Relaxed structures from a DFT study of these cases, among others:
- a parallel bilayer of PtSe2 on HfS2 in AbC AbC stacking; sites lettered from the bottom, anions in capitals, strained to a common lattice
- a parallel bilayer of PtSe2 on HfS2 in AbC BcA stacking; sites lettered from the bottom, anions in capitals, strained to a common lattice
- a parallel bilayer of PtSe2 on HfS2 midway between AbC AbC and AbC BcA stacking; sites lettered from the bottom, anions in capitals, strained to a common lattice
- a parallel bilayer of PtSe2 on HfS2 in AbC CaB stacking; sites lettered from the bottom, anions in capitals, strained to a common lattice
- a parallel bilayer of PtSe2 on HfS2 sliding from AbC AbC to AbC BcA stacking; sites lettered from the bottom, anions in capitals, strained to a common lattice
- a parallel bilayer of PtSe2 on HfS2 with its upper layer shifted 1/6 of the cell's long diagonal from AbC CaB stacking; sites lettered from the bottom, anions in capitals, strained to a common lattice
- a parallel bilayer of PtSe2 on HfS2 with its upper layer shifted 5/12 of the cell's long diagonal from AbC CaB stacking; sites lettered from the bottom, anions in capitals, strained to a common lattice
- a parallel bilayer of PtSe2 on HfS2 with its upper layer shifted 7/12 of the cell's long diagonal from AbC CaB stacking; sites lettered from the bottom, anions in capitals, strained to a common lattice

They can include metastable forms, forms that only their symmetry keeps from distorting, and reference structures, such as a clean host or a free molecule. Many lattices were held, and may come from another functional.

A free-standing sheet (1 Hf, 1 Pt, 2 S and 2 Se atoms), relaxed in r2SCAN+rVV10:
6
Lattice="3.1669 -1.8284 0 3.1669 1.8284 0 0 0 23" pbc="T T F"
S 0 0 6.879
Hf 2.111 0 8.304
S 4.223 0 9.729
Se 4.223 0 13.434
Pt 0 0 14.778
Se 2.111 0 16.121

A free-standing sheet (1 Hf, 1 Pt, 2 S and 2 Se atoms), relaxed in r2SCAN+rVV10 with the layers' lateral shift held:
6
Lattice="3.1669 -1.8284 0 3.1669 1.8284 0 0 0 23" pbc="T T F"
S 0 0 7.008
Hf 2.114 0 8.433
S 4.219 0 9.858
Se 5.281 0 13.305
Pt 1.054 0 14.648
Se 3.166 0 15.992

A free-standing sheet (1 Hf, 1 Pt, 2 S and 2 Se atoms), relaxed in r2SCAN+rVV10:
6
Lattice="3.1669 -1.8284 0 3.1669 1.8284 0 0 0 23" pbc="T T F"
S 0 0 7.205
Hf 2.111 0 8.629
S 4.223 0 10.056
Se 0 0 13.111
Pt 2.111 0 14.449
Se 4.223 0 15.795

A free-standing sheet (1 Hf, 1 Pt, 2 S and 2 Se atoms), relaxed in r2SCAN+rVV10 with the layers' lateral shift held:
6
Lattice="3.1669 -1.8284 0 3.1669 1.8284 0 0 0 23" pbc="T T F"
S 6.333 0 7.164
Hf 2.111 0 8.588
S 4.224 0 10.015
Se 0.526 0 13.151
Pt 2.64 0 14.491
Se 4.751 0 15.836

A free-standing sheet (1 Hf, 1 Pt, 2 S and 2 Se atoms), relaxed in r2SCAN+rVV10 with the layers' lateral shift held:
6
Lattice="3.1669 -1.8284 0 3.1669 1.8284 0 0 0 23" pbc="T T F"
S 6.333 0 7.124
Hf 2.113 0 8.549
S 4.222 0 9.975
Se 1.055 0 13.19
Pt 3.168 0 14.531
Se 5.278 0 15.876

A free-standing sheet (1 Hf, 1 Pt, 2 S and 2 Se atoms), relaxed in r2SCAN+rVV10 with the layers' lateral shift held:
6
Lattice="3.1669 -1.8284 0 3.1669 1.8284 0 0 0 23" pbc="T T F"
S -0.001 0 7.131
Hf 2.114 0 8.555
S 4.221 0 9.981
Se 1.584 0 13.183
Pt 3.695 0 14.525
Se 5.805 0 15.869

A free-standing sheet (1 Hf, 1 Pt, 2 S and 2 Se atoms), relaxed in r2SCAN+rVV10:
6
Lattice="3.1669 -1.8284 0 3.1669 1.8284 0 0 0 23" pbc="T T F"
S 0 0 7.15
Hf 2.111 0 8.574
S 4.223 0 10
Se 2.111 0 13.164
Pt 4.223 0 14.506
Se 0 0 15.85

A free-standing sheet (1 Hf, 1 Pt, 2 S and 2 Se atoms), relaxed in r2SCAN+rVV10 with the layers' lateral shift held:
6
Lattice="3.1669 -1.8284 0 3.1669 1.8284 0 0 0 23" pbc="T T F"
S 0 0 7.001
Hf 2.107 0 8.426
S 4.226 0 9.851
Se 3.164 0 13.312
Pt 5.279 0 14.656
Se 1.057 0 16

A free-standing sheet (1 Hf, 1 Pt, 2 S and 2 Se atoms), relaxed in rev-vdW-DF2:
6
Lattice="3.1724 -1.8316 0 3.1724 1.8316 0 0 0 23" pbc="T T F"
S 0 0 6.904
Hf 2.115 0 8.337
S 4.23 0 9.771
Se 4.23 0 13.378
Pt 0 0 14.737
Se 2.115 0 16.097

A free-standing sheet (1 Hf, 1 Pt, 2 S and 2 Se atoms), relaxed in rev-vdW-DF2 with the layers' lateral shift held:
6
Lattice="3.1724 -1.8316 0 3.1724 1.8316 0 0 0 23" pbc="T T F"
S 0 0 7.031
Hf 2.119 0 8.463
S 4.226 0 9.898
Se 5.29 0 13.252
Pt 1.056 0 14.61
Se 3.171 0 15.97

A free-standing sheet (1 Hf, 1 Pt, 2 S and 2 Se atoms), relaxed in rev-vdW-DF2:
6
Lattice="3.1724 -1.8316 0 3.1724 1.8316 0 0 0 23" pbc="T T F"
S 0 0 7.234
Hf 2.115 0 8.666
S 4.23 0 10.105
Se 0 0 13.05
Pt 2.115 0 14.403
Se 4.23 0 15.766

A free-standing sheet (1 Hf, 1 Pt, 2 S and 2 Se atoms), relaxed in rev-vdW-DF2 with the layers' lateral shift held:
6
Lattice="3.1724 -1.8316 0 3.1724 1.8316 0 0 0 23" pbc="T T F"
S 6.343 0 7.19
Hf 2.116 0 8.622
S 4.231 0 10.06
Se 0.527 0 13.093
Pt 2.645 0 14.448
Se 4.759 0 15.81

A free-standing sheet (1 Hf, 1 Pt, 2 S and 2 Se atoms), relaxed in rev-vdW-DF2 with the layers' lateral shift held:
6
Lattice="3.1724 -1.8316 0 3.1724 1.8316 0 0 0 23" pbc="T T F"
S 6.343 0 7.146
Hf 2.118 0 8.578
S 4.229 0 10.014
Se 1.057 0 13.137
Pt 3.174 0 14.494
Se 5.287 0 15.855

A free-standing sheet (1 Hf, 1 Pt, 2 S and 2 Se atoms), relaxed in rev-vdW-DF2 with the layers' lateral shift held:
6
Lattice="3.1724 -1.8316 0 3.1724 1.8316 0 0 0 23" pbc="T T F"
S 6.343 0 7.146
Hf 2.119 0 8.579
S 4.227 0 10.014
Se 1.587 0 13.136
Pt 3.702 0 14.494
Se 5.815 0 15.854

A free-standing sheet (1 Hf, 1 Pt, 2 S and 2 Se atoms), relaxed in rev-vdW-DF2:
6
Lattice="3.1724 -1.8316 0 3.1724 1.8316 0 0 0 23" pbc="T T F"
S 0 0 7.167
Hf 2.115 0 8.599
S 4.23 0 10.035
Se 2.115 0 13.115
Pt 4.23 0 14.474
Se 0 0 15.834

A free-standing sheet (1 Hf, 1 Pt, 2 S and 2 Se atoms), relaxed in rev-vdW-DF2 with the layers' lateral shift held:
6
Lattice="3.1724 -1.8316 0 3.1724 1.8316 0 0 0 23" pbc="T T F"
S 0.002 0 7.02
Hf 2.109 0 8.453
S 4.235 0 9.887
Se 3.17 0 13.262
Pt 5.288 0 14.621
Se 1.059 0 15.981

A free-standing sheet (1 Hf, 1 Pt, 2 S and 2 Se atoms), relaxed in optB86b-vdW:
6
Lattice="3.1691 -1.8297 0 3.1691 1.8297 0 0 0 23" pbc="T T F"
S 0 0 6.901
Hf 2.113 0 8.336
S 4.225 0 9.771
Se 4.225 0 13.378
Pt 0 0 14.739
Se 2.113 0 16.1

A free-standing sheet (1 Hf, 1 Pt, 2 S and 2 Se atoms), relaxed in optB86b-vdW with the layers' lateral shift held:
6
Lattice="3.1691 -1.8297 0 3.1691 1.8297 0 0 0 23" pbc="T T F"
S 0 0 7.027
Hf 2.116 0 8.461
S 4.222 0 9.898
Se 5.285 0 13.253
Pt 1.055 0 14.612
Se 3.168 0 15.974

A free-standing sheet (1 Hf, 1 Pt, 2 S and 2 Se atoms), relaxed in optB86b-vdW:
6
Lattice="3.1691 -1.8297 0 3.1691 1.8297 0 0 0 23" pbc="T T F"
S 0 0 7.228
Hf 2.113 0 8.661
S 4.225 0 10.101
Se 0 0 13.054
Pt 2.113 0 14.409
Se 4.225 0 15.772

A free-standing sheet (1 Hf, 1 Pt, 2 S and 2 Se atoms), relaxed in optB86b-vdW with the layers' lateral shift held:
6
Lattice="3.1691 -1.8297 0 3.1691 1.8297 0 0 0 23" pbc="T T F"
S 6.336 0 7.185
Hf 2.113 0 8.618
S 4.226 0 10.057
Se 0.526 0 13.096
Pt 2.642 0 14.453
Se 4.754 0 15.816

A free-standing sheet (1 Hf, 1 Pt, 2 S and 2 Se atoms), relaxed in optB86b-vdW with the layers' lateral shift held:
6
Lattice="3.1691 -1.8297 0 3.1691 1.8297 0 0 0 23" pbc="T T F"
S 6.336 0 7.141
Hf 2.116 0 8.575
S 4.224 0 10.012
Se 1.055 0 13.139
Pt 3.17 0 14.498
Se 5.282 0 15.86

A free-standing sheet (1 Hf, 1 Pt, 2 S and 2 Se atoms), relaxed in optB86b-vdW with the layers' lateral shift held:
6
Lattice="3.1691 -1.8297 0 3.1691 1.8297 0 0 0 23" pbc="T T F"
S 6.337 0 7.142
Hf 2.117 0 8.576
S 4.223 0 10.013
Se 1.585 0 13.138
Pt 3.698 0 14.497
Se 5.809 0 15.859

A free-standing sheet (1 Hf, 1 Pt, 2 S and 2 Se atoms), relaxed in optB86b-vdW:
6
Lattice="3.1691 -1.8297 0 3.1691 1.8297 0 0 0 23" pbc="T T F"
S 0 0 7.163
Hf 2.113 0 8.597
S 4.225 0 10.034
Se 2.113 0 13.117
Pt 4.225 0 14.477
Se 0 0 15.838

A free-standing sheet (1 Hf, 1 Pt, 2 S and 2 Se atoms), relaxed in optB86b-vdW with the layers' lateral shift held:
6
Lattice="3.1691 -1.8297 0 3.1691 1.8297 0 0 0 23" pbc="T T F"
S 0.001 0 7.016
Hf 2.107 0 8.451
S 4.23 0 9.887
Se 3.167 0 13.263
Pt 5.283 0 14.623
Se 1.058 0 15.984

A free-standing sheet (1 Hf, 1 Pt, 2 S and 2 Se atoms), relaxed in LDA:
6
Lattice="3.1349 -1.8099 0 3.1349 1.8099 0 0 0 23" pbc="T T F"
S 0 0 6.994
Hf 2.09 0 8.41
S 4.18 0 9.829
Se 4.18 0 13.343
Pt 0 0 14.675
Se 2.09 0 16.006

A free-standing sheet (1 Hf, 1 Pt, 2 S and 2 Se atoms), relaxed in LDA with the layers' lateral shift held:
6
Lattice="3.1349 -1.8099 0 3.1349 1.8099 0 0 0 23" pbc="T T F"
S 6.269 0 7.13
Hf 2.094 0 8.545
S 4.177 0 9.966
Se 5.227 0 13.208
Pt 1.043 0 14.539
Se 3.134 0 15.871

A free-standing sheet (1 Hf, 1 Pt, 2 S and 2 Se atoms), relaxed in LDA:
6
Lattice="3.1349 -1.8099 0 3.1349 1.8099 0 0 0 23" pbc="T T F"
S 0 0 7.362
Hf 2.09 0 8.776
S 4.18 0 10.204
Se 0 0 12.977
Pt 2.09 0 14.302
Se 4.18 0 15.638

A free-standing sheet (1 Hf, 1 Pt, 2 S and 2 Se atoms), relaxed in LDA with the layers' lateral shift held:
6
Lattice="3.1349 -1.8099 0 3.1349 1.8099 0 0 0 23" pbc="T T F"
S 6.267 0 7.311
Hf 2.092 0 8.726
S 4.18 0 10.151
Se 0.521 0 13.027
Pt 2.614 0 14.355
Se 4.703 0 15.689

A free-standing sheet (1 Hf, 1 Pt, 2 S and 2 Se atoms), relaxed in LDA with the layers' lateral shift held:
6
Lattice="3.1349 -1.8099 0 3.1349 1.8099 0 0 0 23" pbc="T T F"
S 6.266 0 7.257
Hf 2.096 0 8.672
S 4.178 0 10.095
Se 1.044 0 13.081
Pt 3.136 0 14.411
Se 5.224 0 15.743

A free-standing sheet (1 Hf, 1 Pt, 2 S and 2 Se atoms), relaxed in LDA with the layers' lateral shift held:
6
Lattice="3.1349 -1.8099 0 3.1349 1.8099 0 0 0 23" pbc="T T F"
S 6.267 0 7.256
Hf 2.096 0 8.671
S 4.177 0 10.093
Se 1.568 0 13.082
Pt 3.658 0 14.413
Se 5.747 0 15.745

A free-standing sheet (1 Hf, 1 Pt, 2 S and 2 Se atoms), relaxed in LDA:
6
Lattice="3.1349 -1.8099 0 3.1349 1.8099 0 0 0 23" pbc="T T F"
S 0 0 7.274
Hf 2.09 0 8.69
S 4.18 0 10.111
Se 2.09 0 13.063
Pt 4.18 0 14.395
Se 0 0 15.726

A free-standing sheet (1 Hf, 1 Pt, 2 S and 2 Se atoms), relaxed in LDA with the layers' lateral shift held:
6
Lattice="3.1349 -1.8099 0 3.1349 1.8099 0 0 0 23" pbc="T T F"
S 0.003 0 7.118
Hf 2.083 0 8.534
S 4.184 0 9.954
Se 3.133 0 13.219
Pt 5.226 0 14.551
Se 1.046 0 15.882

A free-standing sheet (1 Hf, 1 Pt, 2 S and 2 Se atoms), relaxed in r2SCAN+rVV10 with the layers' lateral shift held:
6
Lattice="3.1669 -1.8284 0 3.1669 1.8284 0 0 0 23" pbc="T T F"
S 3.166 1.828 7.071
Hf 2.113 -0.003 8.495
S 4.222 0.004 9.921
Se 1.055 0.454 13.243
Pt 3.168 0.459 14.585
Se 5.278 0.459 15.929
